Relaxed structures from a DFT study of the aqueous cleavage of the B-O bond of B(OH)2-OSi(OH)3 (a cluster model of borosilicate glass) by H3PO4; 2 further explicit waters

They can include metastable forms and fragments. Learned potentials proposed many of the starting structures.

The reactants' complex (1 B, 12 H, 12 O, 1 P and 1 Si atoms, singlet), relaxed in B3LYP-D4 in a continuum of water:
27
pbc="F F F"
O -2.764 -1.913 2.048
Si -1.444 -1.549 1.173
O -0.631 -0.314 1.882
O -0.587 -2.929 1.113
O -1.889 -1.053 -0.323
B -1.427 -0.401 -1.435
O -0.174 -0.612 -1.965
O -2.267 0.498 -2.031
O 1.037 2.777 0.442
P 1.892 1.576 -0.052
O 3.331 2.223 -0.013
O 1.622 1.332 -1.583
O 1.744 0.331 0.758
O -1.377 2.247 1.052
O 1.485 -2.108 -0.448
H -3.452 -1.243 2.181
H 0.268 -0.084 1.525
H 0.244 -2.866 0.584
H 0.378 -1.297 -1.505
H -1.892 0.901 -2.829
H 0.047 2.577 0.665
H 4.056 1.642 -0.304
H 0.925 0.644 -1.79
H -1.917 2.136 0.252
H -1.281 1.342 1.426
H 1.815 -1.29 -0.008
H 2.257 -2.564 -0.816

The products' complex (1 B, 12 H, 12 O, 1 P and 1 Si atoms, singlet), relaxed in B3LYP-D4 in a continuum of water:
27
pbc="F F F"
O -2.17 2.704 2.216
Si -0.99 1.868 1.465
O -0.184 1.169 2.688
O -0.061 2.869 0.532
O -1.513 0.783 0.36
B 1.218 -1.213 0.499
O 0.78 -2.377 -0.025
O 1.31 -1.03 1.855
O -0.279 0.33 -1.895
P 1.26 0.531 -1.666
O 1.546 2.059 -1.461
O 2.057 -0.045 -2.766
O 1.571 -0.08 -0.238
O -1.992 -1.74 0.911
O 1.213 -2.741 -2.633
H -2.765 3.262 1.693
H 0.417 0.418 2.482
H 0.238 3.711 0.911
H 0.875 -2.507 -1.012
H 1.089 -1.824 2.366
H 0.41 -2.849 -3.166
H 0.996 2.468 -0.731
H -0.848 0.542 -1.089
H -2.767 -2.091 0.445
H -1.226 -2.198 0.516
H -1.755 -0.158 0.625
H 1.566 -1.859 -2.883

An intermediate (1 B, 12 H, 12 O, 1 P and 1 Si atoms, singlet), relaxed in B3LYP-D4 in a continuum of water:
27
pbc="F F F"
O -2.681 0.255 -0.653
Si -1.687 1.51 -0.283
O -2.654 2.812 -0.085
O -0.695 1.663 -1.595
O -0.754 1.298 0.998
B 0.145 0.263 1.497
O -0.334 -0.431 2.654
O 1.435 0.882 1.878
O 2.711 -1.526 -0.284
P 1.378 -1.023 -0.742
O 0.735 -2.069 -1.711
O 1.599 0.335 -1.525
O 0.339 -0.767 0.368
O -1.743 -1.733 -2.327
O 3.363 -0.622 1.987
H -3.406 0.019 -0.054
H -2.284 3.622 0.296
H -1.08 1.787 -2.477
H -1.139 -0.93 2.457
H 1.667 1.625 1.3
H 3.193 -1.087 1.077
H -0.252 -1.931 -1.949
H 0.765 0.874 -1.644
H -2.252 -2.547 -2.188
H -2.14 -1.067 -1.718
H 2.516 0.077 2.033
H 3.254 -1.289 2.689

An intermediate (1 B, 12 H, 12 O, 1 P and 1 Si atoms, singlet), relaxed in B3LYP-D4 in a continuum of water:
27
pbc="F F F"
O -0.293 2.836 -0.895
Si 0.368 2.402 0.51
O -0.366 3.076 1.796
O 1.943 2.803 0.521
O 0.28 0.72 0.639
B -1.045 -0.098 0.751
O -1.978 0.841 1.295
O -0.8 -1.292 1.513
O 0.408 -1.484 -2.053
P -0.829 -0.523 -2.031
O -0.496 0.818 -2.578
O -1.94 -1.159 -2.971
O -1.443 -0.543 -0.613
O 2.376 -0.598 0.652
O 0.879 -2.798 0.116
H -0.382 2.128 -1.596
H -1.219 2.652 2.007
H 2.439 2.796 1.354
H -2.894 0.551 1.188
H -0.635 -1.102 2.448
H 0.559 -2.078 -1.241
H 1.196 0.151 0.636
H -2.208 -2.067 -2.745
H 2.084 -1.519 0.453
H 2.947 -0.336 -0.087
H 0.205 -2.412 0.74
H 0.842 -3.764 0.192

A reactant or product on its own (7 H, 6 O and 1 P atoms, singlet), relaxed in B3LYP-D4 in a continuum of water:
14
pbc="F F F"
O -1.793 1.173 -0.239
O -1.154 -1.093 1.226
O 3.086 0.859 -0.482
P 1.664 0.468 -0.421
O 0.697 1.677 -0.627
O 1.196 -0.539 -1.569
O 1.339 -0.238 0.949
H -1.733 0.326 0.259
H -2.271 0.961 -1.057
H -1.472 -1.144 2.143
H -1.329 -1.969 0.843
H -0.306 1.495 -0.511
H 1.669 -1.389 -1.578
H 0.404 -0.588 1.064
